Relaxed surfaces of CoCrB2O6 (R-3)

Miller indices refer to the conventional cell with roughly a = 4.5 Å, c = 14.0 Å. A slab's termination, or an adsorbate's site, needn't be the most stable one. Unless it was free, the lattice is the bulk crystal's, which may come from another functional.

A (10-14) slab (8 B, 4 Co, 4 Cr and 24 O atoms), relaxed in r2SCAN+U:
40
Lattice="4.5251 0 0 -0.0027 7.0167 0 0 0 23.7706" pbc="T T F"
O 1.56 1.987 7.174
O 3.059 5.479 7.216
O 3.645 2.952 7.833
O 0.934 6.376 7.849
B 2.243 2.915 7.866
B 2.329 6.349 7.943
Cr 0.076 1.172 8.029
Co 4.509 4.68 8.027
O 1.578 3.809 8.713
O 2.96 0.254 8.786
O 0.719 1.419 9.822
O 3.865 4.932 9.809
Co 2.284 0.554 10.562
B 0.002 2.287 10.622
O 3.158 2.278 10.562
Cr 2.259 4.062 10.56
B 0.012 5.858 10.57
O 1.384 5.862 10.56
O 0.668 3.186 11.409
O 3.835 6.734 11.355
O 1.61 0.859 12.36
O 2.966 4.328 12.415
B 2.276 1.758 13.147
O 3.645 1.767 13.207
Co 4.52 3.491 13.207
O 0.891 5.2 13.209
B 2.264 5.204 13.199
Cr 0.017 7 13.209
O 1.559 2.626 13.947
O 2.936 6.13 13.96
O 3.844 3.791 14.983
O 0.701 0.236 15.057
Cr 2.202 2.873 15.74
Co 2.292 6.381 15.742
B 4.472 4.712 15.827
B 0.036 1.13 15.904
O 3.159 1.093 15.936
O 1.342 4.686 15.92
O 0.718 2.058 16.595
O 3.742 5.582 16.553

A (10-17) slab (24 B, 12 Co, 12 Cr and 72 O atoms, net moment 2 μB), relaxed in r2SCAN+U:
120
Lattice="9.0496 0 0 -2.2654 10.2676 0 0 0 25.2487" pbc="T T F"
O -0.761 7.687 7.186
O 3.661 7.737 7.202
O 5.898 8.406 7.196
B 4.566 8.701 7.482
O 1.264 8.583 7.636
B -0.108 8.774 7.639
Co 6.422 10.123 7.8
O 4.405 9.956 8.001
O 0.818 4.428 8.124
O 5.318 4.465 8.132
O -0.694 9.931 8.112
Cr 6.858 7.102 8.246
Cr 2.293 7.292 8.252
O 3.167 5.483 8.523
B 0.089 5.434 8.632
O 7.745 5.401 8.57
B 4.567 5.47 8.624
O 3.827 1.126 8.941
O 8.37 1.261 8.963
Co 2.272 3.914 9.134
Co 6.761 3.886 9.154
O 0.703 6.546 9.215
O 5.188 6.567 9.212
B 4.494 2.178 9.411
O 5.892 2.209 9.394
O 1.407 2.252 9.415
B 0.039 2.289 9.464
Cr 2.288 0.494 9.848
O 2.982 8.026 9.846
Cr 6.798 0.496 9.887
O -1.547 7.952 9.882
O 3.846 3.266 10.013
O -0.68 3.295 10.057
O 0.888 9.019 10.369
O 5.429 9.005 10.364
B 6.8 9.018 10.43
B 2.249 9.072 10.406
O 1.604 4.599 10.795
O 6.127 4.604 10.798
Co 0.013 7.351 10.834
Co 4.537 7.356 10.828
O -1.593 10.102 10.935
O 2.939 10.118 10.94
O -0.881 5.707 11.298
B 2.273 5.695 11.273
O 3.643 5.707 11.261
B 6.797 5.697 11.292
O 7.481 1.211 11.647
O 2.969 1.206 11.652
Cr 4.514 3.954 11.737
Cr -0.002 3.964 11.769
O 6.086 6.749 11.806
O 1.57 6.753 11.784
O 0.888 2.231 12.187
B 2.266 2.233 12.224
O 5.411 2.24 12.195
B 6.786 2.243 12.227
O -0.66 8.126 12.48
O 3.861 8.128 12.471
Co 0.004 0.579 12.62
Co 4.527 0.594 12.629
O 2.926 3.314 12.769
O 7.455 3.311 12.78
B 0 9.206 13.025
B 4.53 9.197 13.023
O 1.378 9.208 13.061
O 5.905 9.199 13.055
O 5.23 4.691 13.443
O 0.696 4.686 13.467
Cr 2.267 7.476 13.481
Cr 6.801 7.485 13.512
O -0.703 10.234 13.597
O 3.834 10.228 13.603
B -0.007 5.744 13.978
O 3.146 5.732 13.952
B 4.518 5.742 13.957
O 7.673 5.732 13.988
O 3.86 1.336 14.315
O 8.376 1.321 14.312
Co 2.252 4.088 14.415
Co 6.779 4.082 14.423
O 0.662 6.84 14.456
O 5.187 6.834 14.452
B 0.017 2.368 14.847
B 4.516 2.422 14.819
O 1.378 2.421 14.876
O 5.887 2.433 14.889
O 2.945 8.146 15.192
O -1.581 8.173 15.235
Cr 2.243 0.679 15.403
Cr 6.782 0.675 15.359
O -0.717 3.412 15.408
O 3.814 3.487 15.366
O 0.859 9.189 15.834
B 2.226 9.153 15.785
B 6.821 9.261 15.837
O 5.423 9.23 15.853
O 1.56 4.894 16.038
O 6.128 4.873 16.039
Co -0.008 7.527 16.115
Co 4.553 7.555 16.095
O 0.705 0.044 16.308
O 2.95 10.178 16.29
B 2.174 6.008 16.621
B 6.748 5.972 16.623
O -0.904 5.962 16.725
O 3.568 6.041 16.68
Cr -0.022 4.152 17.003
Cr 4.454 4.341 17.001
O 2.972 1.502 17.138
O 1.444 7.013 17.127
O 5.995 6.975 17.116
O 6.908 1.473 17.259
Co 4.9 1.316 17.454
B 2.37 2.659 17.604
O 0.998 2.829 17.592
B 6.753 2.734 17.764
O 5.416 3.03 18.033
O 7.662 3.689 18.051
O 3.023 3.751 18.053

A (01-12) slab (8 B, 4 Co, 4 Cr and 24 O atoms), relaxed in r2SCAN+U:
40
Lattice="4.5251 0 0 0.0035 5.3582 0 0 0 30.0535" pbc="T T F"
O 1.147 0.489 8.297
B 4.405 0.47 8.691
O 3.565 1.622 8.904
O 3.741 4.666 9.109
Cr 2.258 0.383 9.821
Co 4.501 3.021 9.888
O 1.524 3.975 10.496
O 0.754 1.478 10.675
O 3.188 0.807 11.632
B 2.229 3.429 11.557
O 3.604 3.456 11.552
B 0.027 0.854 11.668
O 0.735 0.227 12.661
O 1.597 2.89 12.653
Co 2.282 1.18 13.313
Cr 4.521 3.857 13.315
O 3.833 2.111 13.983
O 2.939 4.861 13.995
B 0.016 1.518 15.004
O 1.39 1.553 14.995
B 2.264 4.289 15.047
O 0.89 4.255 15.056
O 3.865 0.947 16.056
O 2.972 3.697 16.068
Cr 2.283 1.951 16.736
Co 4.523 4.628 16.738
O 1.541 0.223 17.39
O 0.683 2.917 17.398
B 2.252 4.953 18.383
O 3.617 5.001 18.418
B 0.051 2.379 18.494
O 3.201 2.351 18.499
O 1.525 4.33 19.376
O 0.756 1.832 19.554
Cr 0.018 0.067 20.23
Co 2.303 2.787 20.162
O 3.063 1.142 20.942
O 3.24 4.186 21.147
B 2.4 5.338 21.36
O 1.133 5.319 21.754

A (2-1-16) slab (16 B, 8 Co, 8 Cr and 48 O atoms), relaxed in r2SCAN+U:
80
Lattice="7.0156 0 0 -2.9145 7.2744 0 0 0 29.3043" pbc="T T F"
O -0.558 5.4 8.431
O 1.433 0.639 8.733
B -1.103 4.155 8.713
O -0.204 3.114 8.84
O 4.534 4.23 8.912
Cr -2.242 6.231 9.034
Co 1.142 6.14 9.052
O 2.93 6.95 9.121
O 4.855 1.796 9.372
B 2.328 1.021 9.663
B 5.809 0.914 9.753
O 2.373 2.336 10.093
O 3.157 0.091 10.277
O 1.463 4.757 10.413
Co 4.135 3.034 10.543
Cr 0.562 3.031 10.551
O -0.291 1.238 10.753
O -1.18 3.859 11.025
O -2.059 6.083 10.955
B 2.373 5.137 11.367
B -1.195 5.147 11.492
O 3.28 4.228 11.841
O 2.373 6.438 11.833
O 4.354 1.796 12.038
Cr 3.497 0.024 12.203
Co 4.087 7.273 12.201
O -0.286 5.515 12.437
O 1.708 0.836 12.527
O 0.876 3.053 12.536
B 1.726 2.103 13.05
B 5.281 2.126 12.995
O 6.158 1.176 13.47
O 5.301 3.392 13.533
O 4.383 6.007 13.638
Co 0.009 4.222 13.837
Cr 3.515 4.221 13.833
O 2.623 2.443 14.034
O 3.777 -0.001 14.194
O 1.726 5.055 14.152
B -1.718 6.341 14.611
B 1.727 6.324 14.683
O 1.197 0.336 15.141
O -0.854 5.391 15.1
O 0.301 2.948 15.259
Co 2.915 1.168 15.457
Cr 6.424 1.17 15.461
O 2.642 6.658 15.656
O 4.638 1.999 15.76
O 3.781 4.214 15.823
B 1.198 3.288 16.244
B 4.658 3.265 16.298
O 2.047 2.338 16.758
O 1.215 4.554 16.767
O 0.295 7.151 16.856
Cr -0.573 5.367 17.09
Co 2.938 5.392 17.092
O -1.431 3.595 17.255
O -0.357 1.162 17.453
O -2.364 6.227 17.461
B 4.118 0.244 17.801
B 0.551 0.254 17.927
O 4.103 1.532 18.268
O 2.069 6.583 18.339
O 3.215 4.153 18.54
Cr 2.361 2.36 18.743
Co 5.804 2.357 18.751
O 1.461 0.634 18.881
O -0.233 5.3 19.017
O 0.55 3.055 19.201
B 4.13 4.477 19.54
B 0.595 4.37 19.63
O 5.085 3.595 19.922
O 4.095 5.715 20.173
Co -1.133 6.525 20.241
Cr 2.251 6.434 20.26
O 5.404 1.161 20.382
O 3.127 2.276 20.454
B 4.026 1.236 20.581
O 1.491 4.752 20.56
O 0.567 7.265 20.863
